Relaxed structures from a DFT study of Mo at the coincidence interface of Rh(111) with Ti-terminated TiN(111)

They can include metastable forms and reference structures, such as a clean host or a free molecule. Learned potentials proposed many of the starting structures, and made any amorphous part.

A periodic cell (MoN39Rh95Ti52), relaxed in r2SCAN with the first 42 atoms held:
187
Lattice="10.7495 0 0 -5.3747 9.3093 0 5.3747 -3.1031 22.6404" pbc="T T T"
N -0.007 6.211 18.443
N 8.236 -2.382 18.465
N 11.131 -1.672 18.489
N 14.062 -0.972 18.465
N 6.213 -0.243 18.474
N 9.096 0.505 18.489
N 11.999 1.18 18.489
N 4.157 1.887 18.52
N 7.029 2.67 18.52
N 9.928 3.368 18.465
N 2.043 4.051 18.474
N 4.915 4.766 18.52
N 7.847 5.515 18.474
Ti 10.742 0.004 19.644
Ti 12.8 -2.107 19.669
Ti 4.987 -1.451 19.657
Ti 7.885 -0.723 19.669
Ti 2.906 0.68 19.663
Ti 5.868 1.402 19.665
Ti 8.7 2.19 19.663
Ti 11.541 2.843 19.669
Ti 3.639 3.527 19.665
Ti 6.594 4.395 19.665
Ti 9.505 5.058 19.657
Ti 1.61 5.716 19.657
Ti 4.495 6.453 19.663
Rh 3.951 -0.752 21.787
Rh 6.628 -0.761 21.791
Rh 9.431 -0.79 21.755
Rh 12.085 -0.733 21.755
Rh 8.003 1.464 21.804
Rh 10.709 1.537 21.755
Rh 2.626 1.647 21.804
Rh 9.418 3.81 21.787
Rh 1.387 3.95 21.791
Rh 8.087 6.134 21.791
Rh -0.007 6.211 21.763
Rh 5.473 6.212 21.804
Rh 2.733 6.264 21.787
Rh 5.28 1.582 21.918
Rh 6.732 3.795 21.918
Rh 4.089 3.946 21.918
Rh -0.036 1.548 1.42
Rh 8.056 1.539 1.409
Rh 2.658 1.564 1.409
Rh 5.383 1.558 1.406
Rh -1.395 3.879 1.444
Rh 1.293 3.863 1.441
Rh 4.011 3.868 1.405
Rh 6.699 3.902 1.407
Rh 2.7 6.18 1.444
Rh 5.377 6.229 1.405
Rh -2.698 6.259 1.432
Rh 1.373 8.519 1.439
Rh 4.041 8.527 1.424
Rh -4.041 8.568 1.415
Rh -1.337 8.58 1.446
Rh -0.009 6.215 1.48
Rh 1.325 0.782 3.59
Rh 4.018 0.8 3.614
Rh 6.708 0.784 3.612
Rh 9.391 0.779 3.616
Rh -0.029 3.106 3.619
Rh 2.669 3.111 3.612
Rh 5.359 3.114 3.609
Rh 8.036 3.111 3.618
Rh -1.38 5.449 3.603
Rh 1.333 5.427 3.626
Rh 4.04 5.435 3.59
Rh 6.704 5.445 3.61
Rh -2.7 7.785 3.619
Rh -0.006 7.771 3.628
Rh 2.689 7.753 3.622
Rh 5.369 7.768 3.615
Rh 2.667 0.018 5.8
Rh 5.37 0.017 5.803
Rh 8.064 0.013 5.808
Rh 10.736 0.014 5.809
Rh 1.323 2.343 5.829
Rh 4.02 2.33 5.803
Rh 6.705 2.349 5.811
Rh 9.381 2.338 5.806
Rh -0.009 4.649 5.812
Rh 2.657 4.643 5.815
Rh 5.344 4.666 5.802
Rh 8.035 4.678 5.798
Rh -1.365 6.998 5.789
Rh 1.335 6.994 5.792
Rh 4.014 6.984 5.805
Rh 6.689 7.003 5.808
Rh -0.018 6.212 7.938
Rh 6.74 -0.76 7.971
Rh 9.396 -0.782 8.013
Rh 4.049 -0.741 7.977
Rh 12.082 -0.745 8.01
Rh 2.679 1.57 8.006
Rh 5.374 1.579 7.995
Rh 8.039 1.585 8.008
Rh 10.722 1.584 8.013
Mo 1.312 3.855 7.97
Rh 3.986 3.864 7.999
Rh 6.676 3.907 7.997
Rh 9.366 3.916 7.982
Rh 2.653 6.163 7.98
Rh 5.333 6.199 8.006
Rh 8.019 6.248 7.971
Rh 1.238 5.381 10.148
Rh 0.059 7.755 10.133
Rh -1.389 5.533 10.151
Rh 2.714 7.681 10.25
Rh -2.659 7.865 10.246
Rh 1.29 0.812 10.312
Rh 4.088 0.782 10.265
Rh 6.767 0.767 10.262
Rh 9.381 0.751 10.3
Rh -0.137 3.104 10.254
Rh 2.614 3.061 10.258
Rh 5.352 3.117 10.298
Rh 8.007 3.189 10.269
Rh 3.945 5.374 10.274
Rh 6.67 5.511 10.264
Rh 5.381 7.792 10.294
Ti 4.875 -1.4 12.394
Ti 7.83 -0.671 12.395
Ti 10.743 0.005 12.414
Ti 2.852 0.723 12.393
Ti 5.75 1.46 12.4
Ti 8.682 2.116 12.391
Ti 0.872 2.867 12.402
Ti 3.756 3.605 12.41
Ti 6.608 4.261 12.404
Ti 9.522 4.923 12.396
Ti 1.735 5.785 12.406
Ti 4.575 6.474 12.388
Ti 7.414 7.124 12.392
N 0.449 4.551 13.544
N -1.666 6.647 13.54
N 1.209 7.428 13.538
N 9.487 -1.172 13.568
N 12.39 -0.499 13.568
N 4.525 0.249 13.582
N 7.423 0.98 13.593
N 10.354 1.681 13.568
N 2.503 2.388 13.59
N 5.37 3.107 13.617
N 8.265 3.803 13.587
N 3.322 5.266 13.588
N 6.186 5.95 13.593
Ti -0.005 6.209 14.745
Ti 11.147 -1.674 14.789
Ti 3.292 -0.963 14.774
Ti 6.189 -0.229 14.771
Ti 9.092 0.496 14.791
Ti 11.995 1.189 14.791
Ti 4.134 1.906 14.786
Ti 7.024 2.638 14.787
Ti 9.931 3.342 14.776
Ti 2.072 4.061 14.775
Ti 4.948 4.776 14.788
Ti 7.848 5.483 14.773
Ti 2.887 6.94 14.775
N 12.804 -2.154 16.024
N 4.953 -1.431 16.014
N 7.844 -0.702 16.024
N 10.743 0.004 16.029
N 2.893 0.709 16.034
N 5.785 1.439 16.045
N 8.683 2.161 16.034
N 11.582 2.867 16.025
N 3.717 3.58 16.047
N 6.606 4.301 16.046
N 9.507 5.016 16.014
N 1.647 5.736 16.015
N 4.531 6.45 16.035
Ti 6.603 -1.899 17.273
Ti 9.492 -1.182 17.267
Ti 12.396 -0.487 17.267
Ti 4.548 0.235 17.286
Ti 7.446 0.969 17.284
Ti 10.341 1.681 17.269
Ti 2.478 2.377 17.285
Ti 5.369 3.108 17.316
Ti 8.265 3.834 17.286
Ti 0.415 4.542 17.273
Ti 3.291 5.253 17.287
Ti 6.182 5.976 17.284
Ti 9.087 6.679 17.273

A periodic cell (MoN39Rh95Ti52), relaxed in r2SCAN with the first 42 atoms held:
187
Lattice="10.7495 0 0 -5.3747 9.3093 0 5.3747 -3.1031 22.6404" pbc="T T T"
N -0.007 6.211 18.443
N 8.236 -2.382 18.465
N 11.131 -1.672 18.489
N 14.062 -0.972 18.465
N 6.213 -0.243 18.474
N 9.096 0.505 18.489
N 11.999 1.18 18.489
N 4.157 1.887 18.52
N 7.029 2.67 18.52
N 9.928 3.368 18.465
N 2.043 4.051 18.474
N 4.915 4.766 18.52
N 7.847 5.515 18.474
Ti 10.742 0.004 19.644
Ti 12.8 -2.107 19.669
Ti 4.987 -1.451 19.657
Ti 7.885 -0.723 19.669
Ti 2.906 0.68 19.663
Ti 5.868 1.402 19.665
Ti 8.7 2.19 19.663
Ti 11.541 2.843 19.669
Ti 3.639 3.527 19.665
Ti 6.594 4.395 19.665
Ti 9.505 5.058 19.657
Ti 1.61 5.716 19.657
Ti 4.495 6.453 19.663
Rh 3.951 -0.752 21.787
Rh 6.628 -0.761 21.791
Rh 9.431 -0.79 21.755
Rh 12.085 -0.733 21.755
Rh 8.003 1.464 21.804
Rh 10.709 1.537 21.755
Rh 2.626 1.647 21.804
Rh 9.418 3.81 21.787
Rh 1.387 3.95 21.791
Rh 8.087 6.134 21.791
Rh -0.007 6.211 21.763
Rh 5.473 6.212 21.804
Rh 2.733 6.264 21.787
Rh 5.28 1.582 21.918
Rh 6.732 3.795 21.918
Rh 4.089 3.946 21.918
Rh -0.03 1.545 1.416
Rh 8.061 1.538 1.41
Rh 2.663 1.562 1.411
Rh 5.388 1.558 1.406
Rh -1.393 3.88 1.443
Rh 1.298 3.861 1.437
Rh 4.016 3.867 1.406
Rh 6.702 3.9 1.406
Rh 2.706 6.176 1.444
Rh 5.382 6.225 1.411
Rh -2.693 6.256 1.435
Rh 1.377 8.517 1.436
Rh 4.047 8.523 1.417
Rh -4.035 8.566 1.417
Rh -1.332 8.579 1.443
Rh -0.006 6.212 1.481
Rh 1.333 0.789 3.614
Rh 4.028 0.793 3.616
Rh 6.716 0.777 3.613
Rh 9.396 0.774 3.614
Rh -0.025 3.09 3.596
Rh 2.676 3.107 3.614
Rh 5.369 3.109 3.607
Rh 8.044 3.105 3.617
Rh -1.36 5.44 3.623
Rh 1.339 5.425 3.624
Rh 4.034 5.428 3.617
Rh 6.713 5.443 3.613
Rh -2.701 7.788 3.596
Rh 0.003 7.77 3.623
Rh 2.706 7.758 3.597
Rh 5.377 7.765 3.615
Rh 2.684 0.002 5.803
Rh 5.384 0.017 5.796
Rh 8.07 0.006 5.8
Rh 10.742 0.006 5.816
Rh 1.329 2.322 5.801
Rh 4.024 2.323 5.81
Rh 6.72 2.338 5.809
Rh 9.402 2.34 5.804
Rh 2.681 4.641 5.796
Rh -0.015 4.672 5.81
Rh 5.359 4.665 5.808
Rh 8.038 4.67 5.795
Rh -1.338 6.991 5.809
Rh 1.332 6.976 5.811
Rh 4.019 6.987 5.804
Rh 6.704 7.001 5.8
Mo -0.006 6.213 7.948
Rh 4.077 -0.763 7.978
Rh 6.747 -0.777 7.967
Rh 9.404 -0.788 8.011
Rh 12.1 -0.755 8.011
Rh 2.7 1.551 8.009
Rh 5.392 1.566 7.993
Rh 8.051 1.578 8.01
Rh 10.724 1.563 8.011
Rh 1.313 3.858 7.968
Rh 4.02 3.859 7.992
Rh 6.693 3.903 7.992
Rh 9.367 3.929 7.979
Rh 2.661 6.163 7.98
Rh 5.353 6.199 8.009
Rh 8.046 6.248 7.968
Rh 1.279 5.372 10.147
Rh -1.377 5.525 10.149
Rh 0.082 7.749 10.147
Rh 9.398 0.748 10.297
Rh 1.308 0.804 10.296
Rh 4.107 0.776 10.264
Rh 6.784 0.763 10.264
Rh -0.111 3.117 10.256
Rh 2.629 3.06 10.264
Rh 5.37 3.11 10.288
Rh 8.021 3.185 10.263
Rh 3.982 5.371 10.262
Rh 6.695 5.509 10.265
Rh 2.73 7.671 10.255
Rh 5.401 7.782 10.296
Rh -2.637 7.854 10.257
Ti 4.863 -1.403 12.408
Ti 7.827 -0.669 12.394
Ti 10.74 0.002 12.411
Ti 2.851 0.728 12.389
Ti 5.748 1.46 12.4
Ti 8.685 2.117 12.388
Ti 0.865 2.864 12.395
Ti 3.75 3.603 12.399
Ti 6.606 4.261 12.4
Ti 9.525 4.925 12.408
Ti 1.714 5.799 12.409
Ti 4.565 6.474 12.391
Ti 7.408 7.127 12.395
N 0.445 4.549 13.545
N -1.673 6.649 13.546
N 1.204 7.432 13.545
N 9.484 -1.171 13.568
N 12.388 -0.497 13.568
N 4.522 0.251 13.584
N 7.422 0.982 13.592
N 10.354 1.68 13.568
N 2.5 2.39 13.592
N 5.367 3.107 13.615
N 8.263 3.803 13.585
N 3.316 5.267 13.584
N 6.18 5.949 13.592
Ti 11.143 -1.673 14.79
Ti 3.288 -0.961 14.777
Ti 6.188 -0.227 14.773
Ti 9.089 0.495 14.79
Ti 11.993 1.189 14.79
Ti 4.133 1.907 14.784
Ti 7.023 2.639 14.786
Ti 9.929 3.341 14.777
Ti 2.069 4.064 14.772
Ti 4.945 4.775 14.785
Ti 7.844 5.484 14.773
Ti -0.009 6.21 14.751
Ti 2.884 6.942 14.777
N 12.801 -2.153 16.026
N 4.951 -1.43 16.016
N 7.843 -0.701 16.026
N 10.742 0.004 16.029
N 2.891 0.71 16.034
N 5.783 1.44 16.045
N 8.681 2.161 16.034
N 11.581 2.867 16.025
N 3.715 3.581 16.045
N 6.603 4.301 16.045
N 9.505 5.016 16.015
N 1.646 5.737 16.015
N 4.529 6.45 16.034
Ti 6.602 -1.899 17.275
Ti 9.492 -1.181 17.267
Ti 12.395 -0.486 17.267
Ti 4.547 0.236 17.287
Ti 7.445 0.97 17.284
Ti 10.34 1.681 17.267
Ti 2.477 2.377 17.284
Ti 5.368 3.108 17.315
Ti 8.264 3.834 17.286
Ti 0.415 4.542 17.275
Ti 3.291 5.253 17.287
Ti 6.181 5.975 17.284
Ti 9.086 6.679 17.274

A periodic cell (MoN39Rh95Ti52), relaxed in r2SCAN with the first 42 atoms held:
187
Lattice="10.7495 0 0 -5.3747 9.3093 0 5.3747 -3.1031 22.6404" pbc="T T T"
N -0.007 6.211 18.443
N 8.236 -2.382 18.465
N 11.131 -1.672 18.489
N 14.062 -0.972 18.465
N 6.213 -0.243 18.474
N 9.096 0.505 18.489
N 11.999 1.18 18.489
N 4.157 1.887 18.52
N 7.029 2.67 18.52
N 9.928 3.368 18.465
N 2.043 4.051 18.474
N 4.915 4.766 18.52
N 7.847 5.515 18.474
Ti 10.742 0.004 19.644
Ti 12.8 -2.107 19.669
Ti 4.987 -1.451 19.657
Ti 7.885 -0.723 19.669
Ti 2.906 0.68 19.663
Ti 5.868 1.402 19.665
Ti 8.7 2.19 19.663
Ti 11.541 2.843 19.669
Ti 3.639 3.527 19.665
Ti 6.594 4.395 19.665
Ti 9.505 5.058 19.657
Ti 1.61 5.716 19.657
Ti 4.495 6.453 19.663
Rh 3.951 -0.752 21.787
Rh 6.628 -0.761 21.791
Rh 9.431 -0.79 21.755
Rh 12.085 -0.733 21.755
Rh 8.003 1.464 21.804
Rh 10.709 1.537 21.755
Rh 2.626 1.647 21.804
Rh 9.418 3.81 21.787
Rh 1.387 3.95 21.791
Rh 8.087 6.134 21.791
Rh -0.007 6.211 21.763
Rh 5.473 6.212 21.804
Rh 2.733 6.264 21.787
Rh 5.28 1.582 21.918
Rh 6.732 3.795 21.918
Rh 4.089 3.946 21.918
Rh -0.031 1.548 1.417
Rh 8.061 1.541 1.404
Rh 2.661 1.567 1.408
Rh 5.387 1.561 1.404
Rh -1.391 3.883 1.446
Rh 1.298 3.867 1.434
Rh 4.014 3.873 1.404
Rh 6.701 3.906 1.401
Rh 2.705 6.184 1.444
Rh 5.381 6.232 1.408
Rh -2.695 6.262 1.434
Rh 1.378 8.521 1.436
Rh 4.046 8.529 1.42
Rh -4.037 8.57 1.419
Rh -1.335 8.581 1.442
Rh -0.005 6.218 1.476
Rh 1.331 0.796 3.607
Rh 4.027 0.804 3.609
Rh 6.715 0.788 3.606
Rh 9.395 0.781 3.61
Rh -0.029 3.111 3.605
Rh 2.677 3.115 3.606
Rh 5.366 3.117 3.602
Rh 8.04 3.114 3.6
Rh -1.366 5.444 3.612
Rh 1.34 5.434 3.622
Rh 4.034 5.434 3.613
Rh 6.707 5.449 3.609
Rh -2.696 7.791 3.612
Rh 0.001 7.779 3.619
Rh 2.695 7.76 3.618
Rh 5.375 7.772 3.612
Rh 2.68 0.021 5.799
Rh 5.382 0.023 5.786
Rh 8.069 0.023 5.8
Rh 10.743 0.018 5.812
Rh 1.316 2.34 5.773
Rh 4.023 2.337 5.795
Rh 9.392 2.348 5.801
Rh 6.721 2.355 5.783
Rh 2.676 4.65 5.797
Rh -0.02 4.663 5.784
Rh 5.359 4.667 5.804
Rh 8.04 4.679 5.791
Rh -1.357 6.992 5.762
Rh 1.345 6.995 5.788
Rh 4.025 6.995 5.806
Rh 6.701 7.009 5.804
Rh -0.015 6.227 7.929
Rh 6.76 -0.757 7.964
Rh 9.406 -0.77 8.016
Rh 4.061 -0.746 7.969
Rh 12.087 -0.75 8.011
Rh 2.686 1.565 8.014
Rh 5.393 1.574 8
Rh 8.049 1.592 8.005
Rh 10.723 1.572 8.01
Rh 1.317 3.862 7.968
Rh 4.021 3.882 7.989
Rh 6.692 3.912 7.99
Rh 9.357 3.924 7.979
Rh 2.676 6.18 7.98
Rh 5.356 6.208 8.014
Rh 8.029 6.257 7.969
Mo 4.083 0.828 10.044
Rh 1.266 5.401 10.136
Rh 0.071 7.781 10.121
Rh -0.108 3.13 10.249
Rh -1.374 5.563 10.15
Rh 2.729 7.695 10.248
Rh 2.751 -1.392 10.27
Rh 1.302 0.828 10.316
Rh 6.751 0.782 10.288
Rh 9.396 0.763 10.298
Rh 2.626 3.068 10.276
Rh 5.362 3.113 10.297
Rh 8.022 3.209 10.262
Rh 3.972 5.391 10.263
Rh 6.69 5.531 10.281
Rh 5.401 7.804 10.303
Ti 4.865 -1.399 12.392
Ti 7.829 -0.677 12.399
Ti 10.739 -0.004 12.417
Ti 2.847 0.722 12.44
Ti 5.748 1.454 12.434
Ti 8.685 2.112 12.384
Ti 0.861 2.858 12.397
Ti 3.757 3.587 12.404
Ti 6.606 4.259 12.404
Ti 9.513 4.916 12.389
Ti 1.726 5.78 12.393
Ti 4.572 6.469 12.39
Ti 7.41 7.122 12.407
N 0.445 4.548 13.536
N -1.669 6.643 13.542
N 1.206 7.421 13.537
N 9.484 -1.177 13.57
N 12.387 -0.505 13.577
N 4.522 0.244 13.597
N 7.422 0.977 13.601
N 10.352 1.676 13.569
N 2.498 2.393 13.602
N 5.37 3.104 13.626
N 8.263 3.799 13.585
N 3.32 5.26 13.586
N 6.181 5.947 13.598
Ti -0.008 6.203 14.743
Ti 11.145 -1.674 14.794
Ti 3.293 -0.965 14.785
Ti 6.184 -0.234 14.773
Ti 9.09 0.493 14.793
Ti 11.993 1.186 14.795
Ti 4.134 1.905 14.799
Ti 7.028 2.638 14.792
Ti 9.927 3.339 14.774
Ti 2.069 4.059 14.773
Ti 4.946 4.773 14.788
Ti 7.846 5.479 14.776
Ti 2.886 6.937 14.776
N 12.802 -2.156 16.027
N 4.952 -1.435 16.016
N 7.843 -0.704 16.024
N 10.741 0.002 16.032
N 2.891 0.707 16.04
N 5.785 1.437 16.05
N 8.684 2.16 16.036
N 11.58 2.867 16.026
N 3.715 3.581 16.049
N 6.605 4.3 16.047
N 9.506 5.014 16.014
N 1.645 5.734 16.014
N 4.529 6.448 16.035
Ti 6.602 -1.9 17.273
Ti 9.49 -1.183 17.268
Ti 12.394 -0.488 17.271
Ti 4.548 0.235 17.29
Ti 7.446 0.968 17.285
Ti 10.34 1.681 17.267
Ti 2.477 2.377 17.286
Ti 5.369 3.108 17.318
Ti 8.266 3.833 17.287
Ti 0.415 4.542 17.273
Ti 3.29 5.252 17.287
Ti 6.181 5.975 17.284
Ti 9.087 6.678 17.274

A slab (MoN39Rh95Ti52, net moment 8.6 μB), relaxed in r2SCAN with the first 42 atoms held:
187
Lattice="10.7495 0 0 -5.3747 9.3093 0 0 0 33.36" pbc="T T F"
N -0.822 3.368 12.535
N 2.042 4.051 12.544
N -2.903 5.515 12.544
N -0.008 6.21 12.513
N 2.861 6.926 12.535
N -2.062 8.337 12.535
N 0.837 9.066 12.544
N 9.095 0.505 12.559
N 1.25 1.18 12.559
N 4.157 1.887 12.59
N 7.029 2.67 12.59
N 4.915 4.766 12.59
N 5.756 7.637 12.559
Ti 10.742 0.004 13.714
Ti 2.906 0.68 13.732
Ti 5.868 1.401 13.734
Ti 8.7 2.19 13.732
Ti 0.792 2.842 13.739
Ti 3.639 3.526 13.734
Ti 6.594 4.394 13.734
Ti -1.244 5.057 13.727
Ti 1.609 5.716 13.727
Ti 4.495 6.453 13.732
Ti -3.324 7.202 13.739
Ti -0.388 7.858 13.727
Ti 2.509 8.586 13.739
Rh -0.04 1.537 15.825
Rh -0.008 6.21 15.833
Rh 4.056 8.519 15.825
Rh -4.039 8.576 15.825
Rh 8.003 1.464 15.874
Rh 2.625 1.646 15.874
Rh -1.332 3.81 15.857
Rh 1.386 3.95 15.861
Rh -2.662 6.133 15.861
Rh 5.472 6.212 15.874
Rh 2.733 6.264 15.857
Rh 1.253 8.548 15.861
Rh -1.425 8.557 15.857
Rh 5.28 1.582 15.988
Rh 6.731 3.795 15.988
Rh 4.089 3.945 15.988
Ti 10.741 0.005 6.501
Ti 2.886 0.721 6.504
Ti 5.779 1.438 6.508
Ti 8.673 2.153 6.504
Ti 0.819 2.868 6.503
Ti 3.713 3.585 6.508
Ti 6.606 4.3 6.508
Ti -1.249 5.016 6.503
Ti 1.647 5.734 6.503
Ti 4.54 6.449 6.504
Ti -3.317 7.165 6.503
Ti -0.423 7.883 6.503
Ti 2.472 8.599 6.503
N 4.54 0.244 7.633
N 7.434 0.962 7.633
N -0.42 1.676 7.63
N 2.475 2.39 7.633
N 5.367 3.107 7.637
N 8.26 3.824 7.633
N 0.407 4.538 7.63
N 3.3 5.255 7.633
N 6.191 5.971 7.633
N -1.664 6.688 7.63
N 1.233 7.406 7.63
N 4.125 8.121 7.63
N -3.729 8.835 7.63
Ti 9.088 0.484 8.842
Ti 1.235 1.197 8.842
Ti -0.837 3.348 8.843
Ti 2.059 4.058 8.843
Ti -2.905 5.497 8.843
Ti -0.008 6.211 8.838
Ti 2.886 6.925 8.843
Ti 5.778 7.642 8.842
Ti -2.073 8.36 8.843
Ti 0.823 9.077 8.843
Ti 4.13 1.914 8.851
Ti 7.02 2.633 8.851
Ti 4.951 4.776 8.851
N 10.741 0.004 10.096
N 2.889 0.716 10.098
N 5.782 1.44 10.106
N 8.677 2.158 10.098
N 0.825 2.866 10.093
N 3.715 3.581 10.106
N 6.603 4.301 10.106
N -1.249 5.017 10.089
N 1.646 5.733 10.089
N 4.534 6.449 10.098
N -3.321 7.162 10.093
N -0.421 7.882 10.089
N 2.472 8.604 10.093
Ti -0.411 1.68 11.343
Ti 4.117 8.126 11.343
Ti -3.729 8.825 11.343
Ti 4.551 0.238 11.36
Ti 7.446 0.971 11.36
Ti 2.477 2.375 11.36
Ti 5.367 3.107 11.387
Ti 8.26 3.836 11.36
Ti 0.413 4.539 11.351
Ti 3.289 5.249 11.361
Ti 6.177 5.977 11.359
Ti -1.665 6.681 11.352
Ti 1.229 7.411 11.352
Rh 1.327 0.797 18.111
Rh 6.674 0.758 18.148
Rh 9.39 0.766 18.112
Rh 0.008 3.123 18.12
Rh 2.679 3.154 18.149
Rh -1.329 5.419 18.138
Rh 6.752 5.411 18.146
Rh 1.339 5.462 18.138
Rh -2.689 7.74 18.116
Rh -0.033 7.75 18.14
Rh 2.659 7.768 18.116
Rh 5.385 7.762 18.118
Rh 3.98 0.772 18.152
Rh 5.368 3.111 18.19
Rh 8.081 3.076 18.156
Rh 4.038 5.474 18.152
Rh 2.673 0.005 20.303
Rh 5.349 0.004 20.338
Rh 8.042 0.012 20.3
Rh 10.742 0.003 20.312
Rh -1.34 2.319 20.322
Rh 1.34 2.331 20.32
Rh 4.016 2.336 20.346
Rh 6.712 2.323 20.346
Rh 8.064 4.645 20.334
Rh 0.003 4.656 20.324
Rh 2.69 4.677 20.334
Rh 5.376 4.654 20.325
Rh -1.361 6.981 20.325
Rh 1.335 6.998 20.325
Rh 4.029 7.004 20.323
Rh 6.709 6.984 20.321
Rh 2.677 1.55 22.534
Rh -0.004 1.552 22.524
Rh 5.368 1.554 22.541
Rh 8.063 1.55 22.534
Rh -1.348 3.879 22.529
Rh 1.342 3.882 22.529
Rh 4.027 3.889 22.537
Rh 6.713 3.886 22.538
Rh -2.694 6.21 22.523
Rh -0.006 6.215 22.525
Rh 2.683 6.218 22.523
Rh 5.369 6.229 22.533
Rh -4.05 8.532 22.529
Rh -1.357 8.537 22.53
Rh 1.341 8.54 22.528
Rh 4.038 8.535 22.532
Rh 1.322 0.754 24.708
Rh 4.016 0.777 24.712
Rh 6.717 0.777 24.71
Rh 9.414 0.757 24.707
Rh -0.005 3.1 24.702
Rh 2.681 3.107 24.703
Rh 5.367 3.114 24.713
Rh 8.055 3.106 24.704
Rh -1.357 5.438 24.7
Rh 1.342 5.439 24.7
Rh 4.037 5.461 24.703
Rh 6.696 5.46 24.705
Rh -2.725 7.762 24.703
Rh -0.009 7.765 24.701
Rh 2.707 7.764 24.703
Mo 5.366 7.763 24.797
Rh -0.003 4.66 26.846
Rh -1.339 6.984 26.85
Rh 2.679 0 26.871
Rh 8.063 0.004 26.871
Rh -1.349 2.341 26.854
Rh 1.344 2.339 26.854
Rh 4.024 2.333 26.854
Rh 6.72 2.334 26.855
Rh -2.686 4.652 26.851
Rh 2.678 4.653 26.852
Rh 5.369 4.664 26.87
Rh 1.331 6.986 26.85
Rh 4.034 6.992 26.882
Rh 6.705 6.99 26.882
Rh -0.004 9.308 26.853
Rh 5.371 9.304 26.884
